Relaxed structures from a DFT study of HCl adsorbed on Al-terminated RuAl(100) precovered with 20.5 O per nm²

They can include metastable forms and reference structures, such as a clean host or a free molecule. Learned potentials proposed many of the starting structures, and made any amorphous part.

A slab (Al48ClHO22Ru36), relaxed in rev-vdW-DF2 with the first 48 atoms held:
108
Lattice="10.7907 0 0 -4.1503 9.9606 0 0 0 25" pbc="T T F"
Al 0 0 6
Al 4.15 0.83 6
Al 8.3 1.66 6
Al 1.66 2.49 6
Al 5.81 3.32 6
Al -0.83 4.15 6
Al 3.32 4.98 6
Al 7.471 5.81 6
Al 0.83 6.64 6
Al 4.98 7.471 6
Al -1.66 8.3 6
Al 2.49 9.131 6
Ru 2.075 0.415 7.496
Ru 6.225 1.245 7.496
Ru -0.415 2.075 7.496
Ru 3.735 2.905 7.496
Ru 7.886 3.735 7.496
Ru 1.245 4.565 7.496
Ru 5.395 5.395 7.496
Ru -1.245 6.225 7.496
Ru 2.905 7.056 7.496
Ru 7.055 7.886 7.496
Ru 0.415 8.716 7.496
Ru 4.565 9.546 7.496
Al 0 0 8.993
Al 4.15 0.83 8.993
Al 8.3 1.66 8.993
Al 1.66 2.49 8.993
Al 5.81 3.32 8.993
Al -0.83 4.15 8.993
Al 3.32 4.98 8.993
Al 7.471 5.81 8.993
Al 0.83 6.64 8.993
Al 4.98 7.471 8.993
Al -1.66 8.3 8.993
Al 2.49 9.131 8.993
Ru 2.075 0.415 10.489
Ru 6.225 1.245 10.489
Ru -0.415 2.075 10.489
Ru 3.735 2.905 10.489
Ru 7.886 3.735 10.489
Ru 1.245 4.565 10.489
Ru 5.395 5.395 10.489
Ru -1.245 6.225 10.489
Ru 2.905 7.056 10.489
Ru 7.055 7.886 10.489
Ru 0.415 8.716 10.489
Ru 4.565 9.546 10.489
Al 4.149 0.823 11.937
Al 8.322 1.62 11.892
Al 5.777 3.357 11.893
Al 3.304 4.985 11.942
Al 7.49 5.793 11.931
Al 0.826 6.612 11.941
Al 5.014 7.462 11.912
Al -1.636 8.308 11.94
Al 2.446 9.144 11.916
Al 6.634 9.947 11.923
Al 1.651 2.523 11.953
Al -0.834 4.131 11.951
Ru 2.105 0.476 13.434
Ru 6.231 1.333 13.357
Ru -0.443 2.027 13.387
Ru 3.762 2.98 13.45
Ru 7.831 3.599 13.361
Ru 5.454 5.451 13.447
Ru -1.204 6.24 13.42
Ru 2.943 7.093 13.37
Ru 7.109 7.916 13.423
Ru 4.497 9.488 13.383
Ru 1.174 4.495 13.515
Ru 0.348 8.619 13.493
O 5.266 0.208 14.803
O 8.767 4.683 14.808
O 9.291 0.775 14.906
O 2.929 1.803 14.929
O 6.979 2.458 14.925
O 4.664 4.254 14.946
O 2.174 5.83 14.865
O 6.356 6.738 14.949
O 3.738 8.243 14.893
O -2.824 9.191 14.91
Al 0.382 6.156 15.573
Al -1.001 3.256 15.671
O 0.398 4.351 15.697
O 0.734 7.903 15.706
Al -1.213 8.518 15.7
Al 2.208 8.937 15.652
Al 0.009 0.171 15.821
Al 1.734 2.949 15.809
Al 7.758 5.825 15.794
Al 3.44 5.144 16.05
Al 4.191 1.084 16.107
Al 7.919 1.343 16.141
O 0.421 1.857 16.127
Al 5.963 3.508 16.107
O -1.52 6.791 16.073
Al 5.085 7.618 16.085
O 6.771 4.857 16.781
O 6.026 8.866 16.776
O -0.913 9.796 16.804
O 2.992 9.928 16.789
O 5.204 2.202 16.886
O 8.724 2.661 16.874
O 2.738 3.82 16.868
O 4.099 6.478 16.86
Cl 0.869 6.072 18.179
H 0.365 7.24 18.456

A slab (Al48ClHO22Ru36), relaxed in rev-vdW-DF2 with the first 48 atoms held:
108
Lattice="10.7907 0 0 -4.1503 9.9606 0 0 0 25" pbc="T T F"
Al 0 0 6
Al 4.15 0.83 6
Al 8.3 1.66 6
Al 1.66 2.49 6
Al 5.81 3.32 6
Al -0.83 4.15 6
Al 3.32 4.98 6
Al 7.471 5.81 6
Al 0.83 6.64 6
Al 4.98 7.471 6
Al -1.66 8.3 6
Al 2.49 9.131 6
Ru 2.075 0.415 7.496
Ru 6.225 1.245 7.496
Ru -0.415 2.075 7.496
Ru 3.735 2.905 7.496
Ru 7.886 3.735 7.496
Ru 1.245 4.565 7.496
Ru 5.395 5.395 7.496
Ru -1.245 6.225 7.496
Ru 2.905 7.056 7.496
Ru 7.055 7.886 7.496
Ru 0.415 8.716 7.496
Ru 4.565 9.546 7.496
Al 0 0 8.993
Al 4.15 0.83 8.993
Al 8.3 1.66 8.993
Al 1.66 2.49 8.993
Al 5.81 3.32 8.993
Al -0.83 4.15 8.993
Al 3.32 4.98 8.993
Al 7.471 5.81 8.993
Al 0.83 6.64 8.993
Al 4.98 7.471 8.993
Al -1.66 8.3 8.993
Al 2.49 9.131 8.993
Ru 2.075 0.415 10.489
Ru 6.225 1.245 10.489
Ru -0.415 2.075 10.489
Ru 3.735 2.905 10.489
Ru 7.886 3.735 10.489
Ru 1.245 4.565 10.489
Ru 5.395 5.395 10.489
Ru -1.245 6.225 10.489
Ru 2.905 7.056 10.489
Ru 7.055 7.886 10.489
Ru 0.415 8.716 10.489
Ru 4.565 9.546 10.489
Al 10.778 0.022 11.944
Al 4.152 0.828 11.932
Al 8.328 1.628 11.901
Al 1.635 2.511 11.948
Al 5.796 3.352 11.902
Al 3.353 5.005 11.911
Al 7.493 5.784 11.944
Al 0.822 6.65 11.926
Al 5 7.456 11.913
Al -1.645 8.304 11.942
Al 2.433 9.131 11.92
Al -0.806 4.112 11.995
Ru 2.11 0.48 13.422
Ru 6.218 1.312 13.377
Ru 3.766 2.992 13.433
Ru 7.846 3.586 13.389
Ru 1.319 4.595 13.352
Ru -1.198 6.238 13.433
Ru 2.91 7.046 13.397
Ru 7.088 7.93 13.421
Ru 4.449 9.452 13.383
Ru -0.441 2.026 13.522
Ru 5.454 5.46 13.453
Ru 0.335 8.64 13.493
O 5.215 0.193 14.83
O 9.205 0.751 14.857
O 2.869 1.839 14.874
O 6.989 2.443 14.939
O 4.666 4.263 14.944
O 8.8 4.606 14.88
O 2.149 5.775 14.93
O 3.666 8.239 14.902
O -2.845 9.231 14.898
O 6.297 6.776 14.955
Al 0.349 6.12 15.489
Al 1.639 3.181 15.586
O 0.276 2.035 15.698
Al 7.705 5.828 15.728
Al 2.128 8.913 15.717
Al -0.024 0.228 15.756
O 0.686 7.852 15.827
Al -1.232 8.531 15.755
O -1.62 6.821 15.976
Al 4.093 1.151 16.106
Al -1.043 3.449 16.058
Al 5.954 3.492 16.092
Al 3.457 5.144 16.089
Al 5.035 7.674 16.105
Al 7.885 1.31 16.164
O 0.29 4.544 16.29
O 5.978 8.956 16.742
O 2.774 3.723 16.773
O 6.786 4.831 16.752
O -1.007 9.865 16.792
O 2.98 9.886 16.81
O 5.204 2.185 16.87
O 4.108 6.484 16.889
O 8.698 2.535 17.02
H 2.024 3.008 18.231
Cl 1.164 2.228 18.872

A slab (Al48ClHO22Ru36), relaxed in rev-vdW-DF2 with the first 48 atoms held:
108
Lattice="10.7907 0 0 -4.1503 9.9606 0 0 0 25" pbc="T T F"
Al 0 0 6
Al 4.15 0.83 6
Al 8.3 1.66 6
Al 1.66 2.49 6
Al 5.81 3.32 6
Al -0.83 4.15 6
Al 3.32 4.98 6
Al 7.471 5.81 6
Al 0.83 6.64 6
Al 4.98 7.471 6
Al -1.66 8.3 6
Al 2.49 9.131 6
Ru 2.075 0.415 7.496
Ru 6.225 1.245 7.496
Ru -0.415 2.075 7.496
Ru 3.735 2.905 7.496
Ru 7.886 3.735 7.496
Ru 1.245 4.565 7.496
Ru 5.395 5.395 7.496
Ru -1.245 6.225 7.496
Ru 2.905 7.056 7.496
Ru 7.055 7.886 7.496
Ru 0.415 8.716 7.496
Ru 4.565 9.546 7.496
Al 0 0 8.993
Al 4.15 0.83 8.993
Al 8.3 1.66 8.993
Al 1.66 2.49 8.993
Al 5.81 3.32 8.993
Al -0.83 4.15 8.993
Al 3.32 4.98 8.993
Al 7.471 5.81 8.993
Al 0.83 6.64 8.993
Al 4.98 7.471 8.993
Al -1.66 8.3 8.993
Al 2.49 9.131 8.993
Ru 2.075 0.415 10.489
Ru 6.225 1.245 10.489
Ru -0.415 2.075 10.489
Ru 3.735 2.905 10.489
Ru 7.886 3.735 10.489
Ru 1.245 4.565 10.489
Ru 5.395 5.395 10.489
Ru -1.245 6.225 10.489
Ru 2.905 7.056 10.489
Ru 7.055 7.886 10.489
Ru 0.415 8.716 10.489
Ru 4.565 9.546 10.489
Al 10.772 0.023 11.946
Al 4.151 0.83 11.927
Al 8.336 1.629 11.906
Al 1.641 2.508 11.94
Al 5.793 3.353 11.9
Al 3.346 5.001 11.915
Al 7.488 5.786 11.937
Al 0.814 6.646 11.939
Al 4.997 7.454 11.912
Al 2.436 9.127 11.914
Al -0.808 4.114 11.981
Al -1.632 8.299 11.955
Ru 2.107 0.483 13.416
Ru 6.221 1.319 13.372
Ru 3.764 2.986 13.438
Ru 7.85 3.597 13.385
Ru 1.304 4.57 13.363
Ru -1.223 6.205 13.427
Ru 2.911 7.038 13.396
Ru 7.085 7.928 13.415
Ru 4.444 9.45 13.381
Ru -0.425 2.052 13.52
Ru 5.451 5.456 13.451
Ru 0.359 8.659 13.504
O 5.23 0.221 14.824
O 9.18 0.772 14.854
O 2.867 1.817 14.882
O 6.983 2.464 14.925
O 4.664 4.261 14.941
O 8.794 4.609 14.881
O 2.133 5.761 14.931
O 6.298 6.771 14.947
O 3.665 8.229 14.906
O -2.849 9.241 14.904
Al 0.33 6.103 15.498
Al 1.633 3.149 15.633
O 0.675 7.87 15.632
Al -0.068 0.21 15.72
Al 7.71 5.839 15.73
Al -1.241 8.549 15.668
Al 2.139 8.919 15.707
O 0.286 1.994 15.788
O -1.602 6.833 15.948
Al -1.049 3.427 16.029
Al 4.109 1.17 16.104
Al 5.954 3.512 16.093
Al 3.435 5.118 16.097
Al 5.028 7.652 16.103
Al 7.855 1.327 16.169
O 0.282 4.521 16.293
O 5.972 8.938 16.73
O 2.798 3.679 16.769
O 6.79 4.847 16.755
O -0.913 9.81 16.805
O 2.979 9.886 16.811
O 5.252 2.171 16.868
O 4.103 6.461 16.883
O 8.682 2.549 17.018
H -0.112 8.823 18.145
Cl 0.537 7.827 18.735

A slab (Al48ClHO22Ru36), relaxed in rev-vdW-DF2 with the first 48 atoms held:
108
Lattice="10.7907 0 0 -4.1503 9.9606 0 0 0 25" pbc="T T F"
Al 0 0 6
Al 4.15 0.83 6
Al 8.3 1.66 6
Al 1.66 2.49 6
Al 5.81 3.32 6
Al -0.83 4.15 6
Al 3.32 4.98 6
Al 7.471 5.81 6
Al 0.83 6.64 6
Al 4.98 7.471 6
Al -1.66 8.3 6
Al 2.49 9.131 6
Ru 2.075 0.415 7.496
Ru 6.225 1.245 7.496
Ru -0.415 2.075 7.496
Ru 3.735 2.905 7.496
Ru 7.886 3.735 7.496
Ru 1.245 4.565 7.496
Ru 5.395 5.395 7.496
Ru -1.245 6.225 7.496
Ru 2.905 7.056 7.496
Ru 7.055 7.886 7.496
Ru 0.415 8.716 7.496
Ru 4.565 9.546 7.496
Al 0 0 8.993
Al 4.15 0.83 8.993
Al 8.3 1.66 8.993
Al 1.66 2.49 8.993
Al 5.81 3.32 8.993
Al -0.83 4.15 8.993
Al 3.32 4.98 8.993
Al 7.471 5.81 8.993
Al 0.83 6.64 8.993
Al 4.98 7.471 8.993
Al -1.66 8.3 8.993
Al 2.49 9.131 8.993
Ru 2.075 0.415 10.489
Ru 6.225 1.245 10.489
Ru -0.415 2.075 10.489
Ru 3.735 2.905 10.489
Ru 7.886 3.735 10.489
Ru 1.245 4.565 10.489
Ru 5.395 5.395 10.489
Ru -1.245 6.225 10.489
Ru 2.905 7.056 10.489
Ru 7.055 7.886 10.489
Ru 0.415 8.716 10.489
Ru 4.565 9.546 10.489
Al 10.775 0.021 11.945
Al 4.154 0.848 11.921
Al 8.324 1.614 11.907
Al 1.639 2.514 11.944
Al 5.791 3.339 11.903
Al 3.348 5.006 11.916
Al 0.812 6.654 11.946
Al 5 7.453 11.914
Al -1.647 8.299 11.938
Al 2.443 9.137 11.912
Al -0.814 4.133 11.996
Al 7.507 5.789 11.951
Ru 2.117 0.483 13.417
Ru 6.197 1.275 13.402
Ru 3.769 2.993 13.44
Ru 7.828 3.553 13.378
Ru 1.309 4.583 13.362
Ru 5.46 5.451 13.45
Ru 2.907 7.054 13.401
Ru 7.092 7.937 13.418
Ru 0.359 8.72 13.42
Ru 4.447 9.441 13.387
Ru -0.428 2.046 13.516
Ru -1.189 6.269 13.501
O 9.216 0.756 14.845
O 8.793 4.591 14.836
O 5.206 0.148 14.892
O 2.883 1.826 14.873
O 6.992 2.422 14.941
O 4.691 4.25 14.946
O 2.171 5.766 14.928
O 6.302 6.776 14.947
O 3.654 8.237 14.917
O -2.803 9.217 14.89
Al 0.416 6.131 15.536
Al 1.649 3.157 15.629
Al -0.011 0.2 15.709
Al 7.711 5.827 15.693
Al -1.121 8.536 15.716
O 0.308 1.995 15.757
O -1.567 6.809 15.756
Al 2.126 8.88 15.798
Al -1.038 3.429 15.992
Al 4.101 1.178 16.127
Al 5.982 3.487 16.103
Al 3.473 5.115 16.1
Al 5.038 7.666 16.105
O 0.731 7.803 16.063
Al 7.904 1.298 16.168
O 0.294 4.521 16.266
O 6.824 4.832 16.741
O 5.983 8.955 16.719
O 2.805 3.69 16.77
O -1.012 9.876 16.805
O 3.014 9.88 16.839
O 5.241 2.179 16.891
O 4.127 6.464 16.887
O 8.711 2.548 16.997
H -1.45 8.924 18.314
Cl -1.895 7.816 18.881
